Relaxed point defects in Ca5La5Ge6 (Amm2)

Each is one defect in a periodic cell, named by the atoms that it adds and removes. Nearby atoms may have rearranged, and its site needn't be the most stable one. Unless it was free, the lattice is the bulk crystal's, which may come from another functional.

One Ca vacancy (Ca14Ge18La15), relaxed in r2SCAN:
47
Lattice="-6.7211 7.695 -4.5217 -6.7211 -7.695 -4.5217 6.7211 0 18.0868" pbc="T T T"
Ge -10.023 0.019 -5.641
Ca -8.073 -2.483 -4.556
Ca -8.382 2.512 -4.532
Ge -6.774 0.088 -3.261
Ge -6.707 4.874 -2.874
Ge -6.763 -4.965 -2.832
La -9.989 -0.015 -2.503
Ge -3.32 2.82 -1.665
Ge -3.313 -2.839 -1.542
La -6.641 -2.3 -1.373
La -6.686 2.292 -1.279
Ca -4.943 5.205 -0.011
Ca -5.049 -5.242 0.051
La -3.271 2.193 1.297
La -3.403 -2.196 1.355
Ge -6.75 -2.866 1.625
Ge -6.709 2.832 1.656
Ca -6.831 -0.023 2.481
Ca 0.016 -0.041 2.55
Ge -3.369 -4.842 2.883
Ge -3.327 4.831 2.925
Ge -3.371 -0.003 3.387
Ca -5.065 2.45 4.428
Ca -5.148 -2.49 4.496
Ca -1.664 -2.495 4.499
Ca -1.673 2.486 4.52
Ge -6.758 0.022 5.686
Ge 0.01 -0.001 5.69
La -3.393 -5.449 5.82
La -3.505 5.434 5.938
La -3.395 -0.04 6.48
Ge -3.364 -2.844 7.42
Ge -3.309 2.753 7.387
La 0.039 -2.238 7.684
La -0.068 2.216 7.767
Ca -1.67 -5.191 9.021
Ca -1.917 5.181 9.047
La -3.271 -2.17 10.375
La -3.493 2.28 10.377
Ge -0.052 -2.834 10.586
Ge -0.026 2.846 10.719
Ca 0.169 -0.027 11.656
La 0.084 -5.384 12.245
La -0.086 5.509 12.261
Ge 3.403 0.079 12.355
Ca 1.674 2.613 13.555
La 3.178 -0.055 15.422

One La vacancy (Ca15Ge18La14), relaxed in r2SCAN:
47
Lattice="-6.7211 7.695 -4.5217 -6.7211 -7.695 -4.5217 6.7211 0 18.0868" pbc="T T T"
Ge -10.038 0.032 -5.685
Ca -8.264 -2.437 -4.588
Ca -8.352 2.463 -4.582
Ge -6.621 0.04 -3.372
Ge -6.758 -4.832 -2.87
Ge -6.694 4.875 -2.939
La -10.109 0.033 -2.56
Ge -3.309 2.85 -1.683
Ge -3.363 -2.818 -1.574
La -6.648 -2.192 -1.375
La -6.672 2.254 -1.33
Ca -4.996 -5.16 -0.153
Ca -5.014 5.227 -0.047
La -3.403 -2.202 1.335
La -3.318 2.237 1.286
Ge -6.635 -2.808 1.528
Ge -6.682 2.863 1.633
Ca 0.094 0.018 2.451
Ca -6.865 -0.011 2.612
Ge -3.345 -4.835 2.853
Ge -3.316 4.889 2.906
Ge -3.387 0.033 3.339
Ca -5.311 -2.474 4.453
Ca -1.699 -2.459 4.471
Ca -5.012 2.549 4.491
Ca -1.619 2.484 4.45
Ge 0.039 0.05 5.681
La -3.399 -5.419 5.803
Ge -6.633 0.109 5.759
La -3.164 5.458 5.945
La -3.42 -0.023 6.417
Ge -3.333 -2.814 7.408
Ge -3.354 2.77 7.354
La 0.047 -2.182 7.716
La -0.141 2.363 7.719
Ca -1.624 -5.09 9.032
La -3.34 -2.152 10.347
Ca -3.057 2.276 10.314
Ge 0.084 -2.811 10.655
Ge 0.152 2.751 10.708
Ca 0.183 -0.028 11.581
La -0.12 5.407 12.13
La 0.161 -5.384 12.288
Ge 3.386 0.099 12.349
Ca 1.717 2.541 13.542
Ca 2.025 -2.563 13.609
La 3.587 -0.037 15.396

One Ge vacancy (Ca15Ge17La15, net moment 5.1 μB), relaxed in r2SCAN:
47
Lattice="-6.7211 7.695 -4.5217 -6.7211 -7.695 -4.5217 6.7211 0 18.0868" pbc="T T T"
Ge -10.06 -0.002 -5.581
Ca -8.397 -2.52 -4.534
Ca -8.387 2.491 -4.549
Ge -6.733 -0.039 -3.38
Ge -6.716 -4.76 -2.829
Ge -6.717 4.788 -2.836
La -10.112 -0.002 -2.386
Ge -3.376 -2.946 -1.675
Ge -3.367 2.919 -1.682
La -6.752 -2.114 -1.242
La -6.759 2.119 -1.215
Ca -5.012 -5.248 -0.097
Ca -5.049 5.184 -0.008
La -3.146 -2.087 1.247
La -3.382 2.07 1.236
Ge -6.735 2.917 1.695
Ca -6.737 0.007 2.408
Ca 0.061 0.004 2.389
Ge -3.467 -4.729 2.811
Ge -3.348 4.758 2.846
Ge -3.376 -0.018 3.463
Ca -1.702 2.429 4.421
Ca -1.66 -2.488 4.523
Ca -5.061 2.498 4.475
Ca -5.001 -2.468 4.576
Ge -6.715 -0.003 5.597
Ge 0.009 0.018 5.621
La -3.393 -5.608 5.781
La -3.583 5.618 5.772
La -3.331 0.028 6.669
Ge -3.237 2.986 7.325
Ge -3.356 -2.914 7.362
La -0.045 -2.09 7.814
La 0.007 2.142 7.789
Ca -1.675 -5.2 9.028
Ca -1.719 5.233 9.119
La -3.35 -2.096 10.306
La -3.309 2.072 10.266
Ge -0.003 -2.91 10.741
Ge 0.005 2.908 10.706
Ca -0.032 0.004 11.465
La 0.013 -5.583 12.325
La 0.058 5.579 12.318
Ge 3.343 -0.005 12.52
Ca 1.659 -2.513 13.577
Ca 1.672 2.492 13.569
La 3.335 -0.003 15.723
